Relaxed structures: Pmn21 Cu2HgSiS4(010) on P21/c La2SiO5(10-1)

3 cells of Cu2HgSiS4(010) on 2 of La2SiO5(10-1), with [100] along [010]; the film is strained by +3.3% and −1.0% in the plane and −0.7% along its normal. The learned potential PET-MAD placed the film on the substrate, for up to three pairs of terminations. DFT then relaxed up to 6 Å on each side of the interface, with the rest of the substrate held and the rest of the film rigid, and the same atoms of each slab alone.

The interface (48 Cu, 24 Hg, 48 La, 120 O, 96 S and 48 Si atoms), relaxed in r2SCAN+rVV10:
384
Lattice="7.5015 0 0 0 19.363 0 0 0 57.6" pbc="T T F"
O 0.63 5.784 7.171
O 0.63 15.466 7.171
O 3.933 2.327 7.446
O 3.933 12.009 7.446
O 2.765 9.475 7.598
O 2.765 19.157 7.598
O 5.666 4.455 7.723
O 5.666 14.136 7.723
O 6.577 9.468 7.825
O 6.577 19.149 7.825
La 2.704 4.431 8.012
La 2.704 14.112 8.012
La 0.912 8.067 8.092
La 0.912 17.749 8.092
Si 6.987 5.23 8.212
Si 6.987 14.911 8.212
Si 3.107 1.221 8.305
Si 3.107 10.903 8.305
La 6.189 2.09 8.488
La 4.736 8.185 8.506
La 6.189 11.771 8.488
La 4.736 17.867 8.506
O 2.886 6.65 8.792
O 2.886 16.331 8.792
O 1.835 1.996 8.907
O 1.835 11.678 8.907
O 0.354 4.16 9.118
O 6.573 6.587 9.063
O 0.354 13.842 9.118
O 6.573 16.269 9.063
O 4.261 0.769 9.424
O 4.261 10.451 9.424
O 3.221 4.271 10.293
O 3.221 13.953 10.293
O 7.186 0.875 10.593
O 0.989 8.155 10.591
O 7.186 10.556 10.593
O 0.989 17.836 10.591
O 5.615 2.994 10.759
O 4.704 7.979 10.848
O 5.615 12.675 10.759
O 4.704 17.66 10.848
La 1.105 2.954 11.103
La 1.105 12.635 11.103
La 2.807 6.578 11.236
La 2.807 16.26 11.236
Si 4.332 3.73 11.385
Si 4.332 13.412 11.385
Si 0.565 9.488 11.456
Si 0.565 19.169 11.456
La 6.574 6.623 11.595
La 6.574 16.304 11.595
La 4.902 0.577 11.727
La 4.902 10.259 11.727
O 0.968 5.253 12.002
O 0.968 14.934 12.002
O 1.84 0.545 12.087
O 1.84 10.227 12.087
O 4.744 5.077 12.217
O 4.744 14.759 12.217
O 3.47 2.673 12.287
O 3.47 12.355 12.287
O 6.971 8.917 12.546
O 6.971 18.598 12.546
O 0.531 2.815 13.483
O 0.531 12.496 13.483
O 4.032 9.059 13.742
O 4.032 18.74 13.742
O 2.757 6.654 13.812
O 2.757 16.336 13.812
O 5.646 1.493 13.947
O 5.646 11.175 13.947
O 6.553 6.493 14.029
O 6.553 16.174 14.029
La 2.596 1.499 14.317
La 2.596 11.18 14.317
La 0.935 5.102 14.43
La 0.935 14.784 14.43
Si 6.917 2.261 14.563
Si 3.166 8.004 14.65
Si 6.917 11.942 14.563
Si 3.166 17.686 14.65
La 4.686 5.163 14.783
La 4.686 14.844 14.783
La 6.347 8.767 14.896
La 6.347 18.448 14.896
O 2.802 3.772 15.184
O 2.802 13.454 15.184
O 1.895 8.772 15.266
O 1.895 18.454 15.266
O 6.508 3.611 15.401
O 6.508 13.292 15.401
O 0.281 1.207 15.471
O 0.281 10.888 15.471
O 4.281 7.45 15.73
O 4.281 17.132 15.73
O 3.22 1.348 16.667
O 3.22 11.03 16.667
O 7.221 7.592 16.926
O 7.221 17.274 16.926
O 0.994 5.188 16.996
O 0.994 14.87 16.996
O 5.607 0.027 17.131
O 5.607 9.708 17.131
O 4.699 5.026 17.213
O 4.699 14.708 17.213
La 1.155 0.032 17.501
La 1.155 9.714 17.501
La 2.816 3.636 17.614
La 2.816 13.317 17.614
Si 4.335 0.795 17.748
Si 4.335 10.476 17.748
Si 0.585 6.538 17.834
Si 0.585 16.219 17.834
La 6.566 3.697 17.967
La 6.566 13.378 17.967
La 4.905 7.3 18.08
La 4.905 16.982 18.08
O 0.948 2.306 18.368
O 0.948 11.987 18.368
O 1.856 7.306 18.45
O 1.856 16.987 18.45
O 4.744 2.144 18.586
O 4.744 11.826 18.586
O 3.47 9.422 18.655
O 3.47 19.103 18.655
O 6.971 5.984 18.915
O 6.971 15.665 18.915
O 0.531 9.563 19.852
O 0.531 19.245 19.852
O 4.04 6.112 20.098
O 4.002 15.813 20.123
O 2.786 3.709 20.212
O 2.771 13.395 20.162
O 5.679 8.213 20.32
O 5.63 17.931 20.323
O 6.574 3.545 20.424
O 6.56 13.258 20.417
La 2.609 8.228 20.658
La 2.582 17.913 20.669
La 0.94 2.169 20.813
La 0.958 11.824 20.763
Si 6.94 8.987 20.946
Si 6.913 18.679 20.934
Si 3.199 5.072 21.03
Si 3.126 14.75 21.006
La 4.692 2.233 21.172
La 4.718 11.932 21.181
La 6.442 5.851 21.287
La 6.347 15.49 21.311
O 2.871 10.517 21.549
O 2.802 0.835 21.577
O 1.824 15.484 21.605
O 1.926 5.815 21.668
O 6.518 0.662 21.793
O 0.357 7.933 21.798
O 6.499 10.315 21.805
O 0.256 17.591 21.818
O 4.332 4.538 22.107
O 4.25 14.211 22.089
O 3.253 8.088 22.936
O 3.172 17.707 22.984
O 0.985 11.925 23.143
O 0.941 2.287 23.415
O 7.363 4.778 23.413
O 5.746 6.868 23.398
O 7.094 14.263 23.529
O 4.647 2.171 23.622
O 5.508 16.378 23.577
O 4.698 11.874 23.686
La 1.323 6.821 23.93
La 2.823 10.347 23.906
La 1.175 16.456 23.88
La 2.767 0.653 23.958
Si 4.441 7.596 23.987
Si 0.695 13.205 24.139
Si 4.3 17.292 24.12
La 6.569 0.774 24.332
Si 0.6 3.624 24.309
La 6.641 10.419 24.323
La 4.865 4.413 24.416
O 2.054 14.056 24.361
La 4.559 14.11 24.434
O 0.977 9.043 24.549
O 0.879 18.705 24.562
O 4.754 9.014 24.731
O 4.74 18.718 24.739
O 3.629 6.421 24.776
O 1.939 4.211 25.015
O 3.378 16.355 25.107
O 6.893 3.158 25.321
O 0.084 12.372 25.415
Cu 2.549 3.614 26.86
S 2.941 1.313 27.072
S 6.312 7.565 27.062
Cu 2.772 16.325 27.06
S 2.922 14.035 27.178
S 6.143 14.361 27.207
S 6.313 1.143 27.327
S 2.836 7.75 27.253
Cu 6.389 3.416 27.381
S 4.702 11.176 27.575
S 4.48 4.626 27.654
Hg 0.693 13.008 27.729
Cu 6.321 9.666 27.815
Cu 2.962 9.869 27.881
Cu 6.333 16.476 27.858
S 4.461 17.596 27.937
Si 4.566 6.778 28.008
Si 4.549 0.362 28.144
Si 4.585 13.281 28.19
S 0.942 17.021 28.235
Hg 1.008 0.181 28.274
S 0.819 4.113 28.307
S 0.85 10.54 28.348
Hg 0.83 6.63 28.377
Hg 4.684 3.419 30.049
S 4.646 7.202 30.14
S 4.535 0.881 30.221
Hg 4.63 9.768 30.167
Hg 4.612 16.257 30.239
S 4.624 13.686 30.276
Si 0.891 16.373 30.338
Si 0.879 3.515 30.372
Si 0.865 9.975 30.424
S 0.874 14.25 30.387
S 0.824 1.379 30.584
S 0.876 7.849 30.663
Cu 2.663 0.196 31.309
Cu 6.449 0.216 31.29
S 2.587 4.359 31.35
Cu 2.762 6.657 31.293
Cu 6.513 6.655 31.306
Cu 2.651 13.139 31.305
Cu 6.597 13.149 31.312
S 6.689 4.372 31.384
S 2.579 10.837 31.378
S 6.662 10.844 31.387
S 2.546 17.271 31.379
S 6.716 17.285 31.354
S 2.93 1.156 33.41
S 6.296 1.159 33.414
S 2.93 7.61 33.41
S 6.296 7.614 33.414
S 2.93 14.064 33.41
S 6.296 14.068 33.414
Cu 2.745 3.455 33.494
Cu 6.488 3.461 33.497
Cu 2.745 9.909 33.494
Cu 6.488 9.915 33.497
Cu 2.745 16.363 33.494
Cu 6.488 16.37 33.497
S 4.61 4.596 34.231
S 4.61 11.05 34.231
S 4.61 17.504 34.231
Si 4.611 0.285 34.419
Si 4.611 6.74 34.419
Si 4.611 13.194 34.419
Hg 0.862 0.164 34.625
Hg 0.862 6.619 34.625
Hg 0.862 13.073 34.625
S 0.863 4.065 34.667
S 0.863 10.52 34.667
S 0.863 16.974 34.667
S 4.614 0.838 36.497
Hg 4.618 3.395 36.54
S 4.614 7.293 36.497
Hg 4.618 9.849 36.54
S 4.614 13.747 36.497
Hg 4.618 16.303 36.54
Si 0.865 3.513 36.745
Si 0.865 9.967 36.745
Si 0.865 16.422 36.745
S 0.862 1.37 36.934
S 0.862 7.824 36.934
S 0.862 14.279 36.934
Cu 2.736 0.233 37.666
Cu 6.495 0.23 37.668
Cu 2.736 6.688 37.666
Cu 6.495 6.685 37.668
Cu 2.736 13.142 37.666
Cu 6.495 13.139 37.668
S 2.548 4.386 37.752
S 6.685 4.384 37.754
S 2.548 10.841 37.752
S 6.685 10.838 37.754
S 2.548 17.295 37.752
S 6.685 17.293 37.754
S 2.93 1.156 39.784
S 6.296 1.159 39.788
S 2.93 7.61 39.784
S 6.296 7.614 39.788
S 2.93 14.064 39.784
S 6.296 14.068 39.788
Cu 2.745 3.455 39.868
Cu 6.488 3.461 39.87
Cu 2.745 9.909 39.868
Cu 6.488 9.915 39.87
Cu 2.745 16.363 39.868
Cu 6.488 16.37 39.87
S 4.61 4.596 40.605
S 4.61 11.05 40.605
S 4.61 17.504 40.605
Si 4.611 0.285 40.793
Si 4.611 6.74 40.793
Si 4.611 13.194 40.793
Hg 0.862 0.164 40.999
S 0.863 4.065 41.041
Hg 0.862 6.619 40.999
S 0.863 10.52 41.041
Hg 0.862 13.073 40.999
S 0.863 16.974 41.041
S 4.614 0.838 42.871
Hg 4.618 3.395 42.914
S 4.614 7.293 42.871
Hg 4.618 9.849 42.914
S 4.614 13.747 42.871
Hg 4.618 16.303 42.914
Si 0.865 3.513 43.119
Si 0.865 9.967 43.119
Si 0.865 16.422 43.119
S 0.862 1.37 43.308
S 0.862 7.824 43.308
S 0.862 14.279 43.308
Cu 2.736 0.233 44.04
Cu 6.495 0.23 44.042
Cu 2.736 6.688 44.04
Cu 6.495 6.685 44.042
Cu 2.736 13.142 44.04
Cu 6.495 13.139 44.042
S 2.548 4.386 44.126
S 6.685 4.384 44.128
S 2.548 10.841 44.126
S 6.685 10.838 44.128
S 2.548 17.295 44.126
S 6.685 17.293 44.128
S 2.901 1.153 46.153
S 6.333 1.153 46.154
Cu 2.749 3.45 46.239
Cu 6.486 3.453 46.243
S 2.901 7.608 46.153
S 6.333 7.607 46.154
Cu 2.749 9.905 46.239
Cu 6.486 9.907 46.243
S 2.901 14.062 46.153
S 6.333 14.061 46.154
Cu 2.749 16.359 46.239
Cu 6.486 16.362 46.243
S 4.617 4.602 46.942
S 4.617 11.056 46.942
S 4.617 17.511 46.942
Si 4.615 0.286 47.112
Si 4.615 6.74 47.112
Si 4.615 13.194 47.112
S 0.868 4.016 47.402
S 0.868 10.471 47.402
S 0.868 16.925 47.402
Hg 0.863 0.129 47.458
Hg 0.863 6.583 47.458
Hg 0.863 13.037 47.458
S 4.619 0.89 49.176
S 4.619 7.344 49.176
S 4.619 13.798 49.176
Hg 4.619 3.464 49.333
Hg 4.619 9.919 49.333
Hg 4.619 16.373 49.333
Si 0.867 3.562 49.526
Si 0.867 10.016 49.526
Si 0.867 16.47 49.526
Cu 2.614 0.07 49.763
Cu 6.625 0.067 49.769
Cu 2.614 6.524 49.763
Cu 6.625 6.521 49.769
Cu 2.614 12.978 49.763
Cu 6.625 12.976 49.769
S 0.867 1.433 49.926
S 0.867 7.887 49.926
S 0.867 14.341 49.926
S 2.556 4.424 50.487
S 6.68 4.422 50.49
S 2.556 10.878 50.487
S 6.68 10.876 50.49
S 2.556 17.332 50.487
S 6.68 17.331 50.49

The strained slab of Pmn21 Cu2HgSiS4(010) alone (48 Cu, 24 Hg, 96 S and 24 Si atoms), relaxed in r2SCAN+rVV10:
192
Lattice="7.5015 0 0 0 19.363 0 0 0 38.4" pbc="T T F"
S 2.921 1.212 7.467
S 6.287 1.211 7.467
S 2.921 7.667 7.467
S 6.287 7.666 7.467
S 2.921 14.121 7.467
S 6.287 14.12 7.467
S 4.603 4.676 8.064
S 4.602 11.131 8.064
S 4.603 17.585 8.065
Cu 2.855 3.319 8.186
Cu 6.349 3.318 8.185
Cu 2.855 9.773 8.186
Cu 6.349 9.773 8.185
Cu 2.855 16.227 8.186
Cu 6.349 16.227 8.185
Si 4.604 0.368 8.457
Si 4.604 6.822 8.457
Si 4.604 13.276 8.457
Hg 0.854 0.282 8.629
Hg 0.854 6.736 8.629
Hg 0.854 13.19 8.629
S 0.851 4.152 8.778
S 0.851 10.607 8.778
S 0.852 17.061 8.778
Hg 4.604 3.398 10.514
Hg 4.604 9.852 10.514
Hg 4.604 16.307 10.514
S 4.604 0.822 10.57
S 4.604 7.277 10.57
S 4.604 13.731 10.57
Si 0.852 3.534 10.841
Si 0.852 9.989 10.841
Si 0.852 16.443 10.841
S 0.852 1.396 11.011
S 0.852 7.85 11.011
S 0.852 14.304 11.01
Cu 2.722 0.236 11.723
Cu 6.484 0.238 11.728
Cu 2.722 6.691 11.723
Cu 6.484 6.692 11.728
Cu 2.723 13.145 11.723
Cu 6.485 13.147 11.728
S 2.563 4.391 11.812
S 6.643 4.392 11.813
S 2.563 10.846 11.812
S 6.643 10.847 11.813
S 2.563 17.3 11.812
S 6.643 17.301 11.813
S 2.919 1.174 13.842
S 6.285 1.178 13.846
S 2.919 7.628 13.842
S 6.285 7.632 13.846
S 2.919 14.083 13.842
S 6.285 14.087 13.846
Cu 2.734 3.473 13.926
Cu 6.477 3.48 13.928
Cu 2.734 9.928 13.926
Cu 6.477 9.934 13.928
Cu 2.734 16.382 13.926
Cu 6.477 16.388 13.928
S 4.599 4.614 14.663
S 4.599 11.068 14.663
S 4.599 17.523 14.663
Si 4.599 0.304 14.851
Si 4.599 6.758 14.851
Si 4.599 13.213 14.851
Hg 0.851 0.183 15.056
S 0.852 4.084 15.099
Hg 0.851 6.637 15.056
S 0.852 10.538 15.099
Hg 0.851 13.091 15.056
S 0.852 16.992 15.099
S 4.604 0.857 16.929
S 4.604 7.311 16.929
S 4.604 13.766 16.929
Hg 4.607 3.413 16.972
Hg 4.607 9.868 16.972
Hg 4.607 16.322 16.972
Si 0.854 3.532 17.177
Si 0.854 9.986 17.177
Si 0.854 16.44 17.177
S 0.851 1.389 17.366
S 0.851 7.843 17.366
S 0.851 14.297 17.366
Cu 6.484 0.249 18.1
Cu 2.725 0.252 18.098
Cu 2.725 6.706 18.098
Cu 6.484 6.703 18.1
Cu 2.725 13.161 18.098
Cu 6.484 13.158 18.1
S 2.537 4.405 18.184
S 6.674 4.403 18.186
S 2.537 10.859 18.184
S 6.674 10.857 18.186
S 2.537 17.314 18.184
S 6.674 17.311 18.186
S 2.919 1.174 20.216
S 6.285 1.178 20.22
S 2.919 7.628 20.216
S 6.285 7.632 20.22
S 2.919 14.083 20.216
S 6.285 14.087 20.22
Cu 2.734 3.473 20.3
Cu 6.477 3.48 20.302
Cu 2.734 9.928 20.3
Cu 6.477 9.934 20.302
Cu 2.734 16.382 20.3
Cu 6.477 16.388 20.302
S 4.599 4.614 21.037
S 4.599 11.068 21.037
S 4.599 17.523 21.037
Si 4.599 0.304 21.225
Si 4.599 6.758 21.225
Si 4.599 13.213 21.225
Hg 0.851 0.183 21.43
Hg 0.851 6.637 21.43
Hg 0.851 13.091 21.43
S 0.852 4.084 21.473
S 0.852 10.538 21.473
S 0.852 16.992 21.473
S 4.604 0.857 23.303
Hg 4.607 3.413 23.346
S 4.604 7.311 23.303
Hg 4.607 9.868 23.346
S 4.604 13.766 23.303
Hg 4.607 16.322 23.346
Si 0.854 3.532 23.551
Si 0.854 9.986 23.551
Si 0.854 16.44 23.551
S 0.851 1.389 23.74
S 0.851 7.843 23.74
S 0.851 14.297 23.74
Cu 6.484 0.249 24.474
Cu 2.725 0.252 24.472
Cu 2.725 6.706 24.472
Cu 6.484 6.703 24.474
Cu 2.725 13.161 24.472
Cu 6.484 13.158 24.474
S 2.537 4.405 24.558
S 6.674 4.403 24.56
S 2.537 10.859 24.558
S 6.674 10.857 24.56
S 2.537 17.314 24.558
S 6.674 17.311 24.56
S 2.89 1.172 26.585
S 6.322 1.171 26.586
S 2.89 7.626 26.585
S 6.322 7.625 26.586
S 2.89 14.081 26.585
S 6.322 14.08 26.586
Cu 2.738 3.469 26.671
Cu 6.475 3.472 26.675
Cu 2.738 9.923 26.671
Cu 6.475 9.926 26.675
Cu 2.738 16.378 26.671
Cu 6.475 16.38 26.675
S 4.606 4.62 27.374
S 4.606 11.075 27.374
S 4.606 17.529 27.374
Si 4.604 0.304 27.544
Si 4.604 6.759 27.544
Si 4.604 13.213 27.544
S 0.857 4.035 27.834
S 0.857 10.489 27.834
S 0.857 16.944 27.834
Hg 0.852 0.147 27.89
Hg 0.852 6.602 27.89
Hg 0.852 13.056 27.89
S 4.608 0.908 29.608
S 4.608 7.363 29.608
S 4.608 13.817 29.608
Hg 4.607 3.483 29.765
Hg 4.607 9.937 29.765
Hg 4.607 16.392 29.765
Si 0.856 3.58 29.958
Si 0.856 10.034 29.958
Si 0.856 16.489 29.958
Cu 2.603 0.088 30.195
Cu 6.614 0.086 30.201
Cu 2.603 6.543 30.195
Cu 6.614 6.54 30.201
Cu 2.603 12.997 30.195
Cu 6.614 12.994 30.201
S 0.856 1.451 30.358
S 0.856 7.906 30.358
S 0.856 14.36 30.358
S 2.545 4.442 30.919
S 6.669 4.44 30.922
S 2.545 10.896 30.919
S 6.669 10.895 30.922
S 6.669 17.349 30.922
S 2.545 17.351 30.919
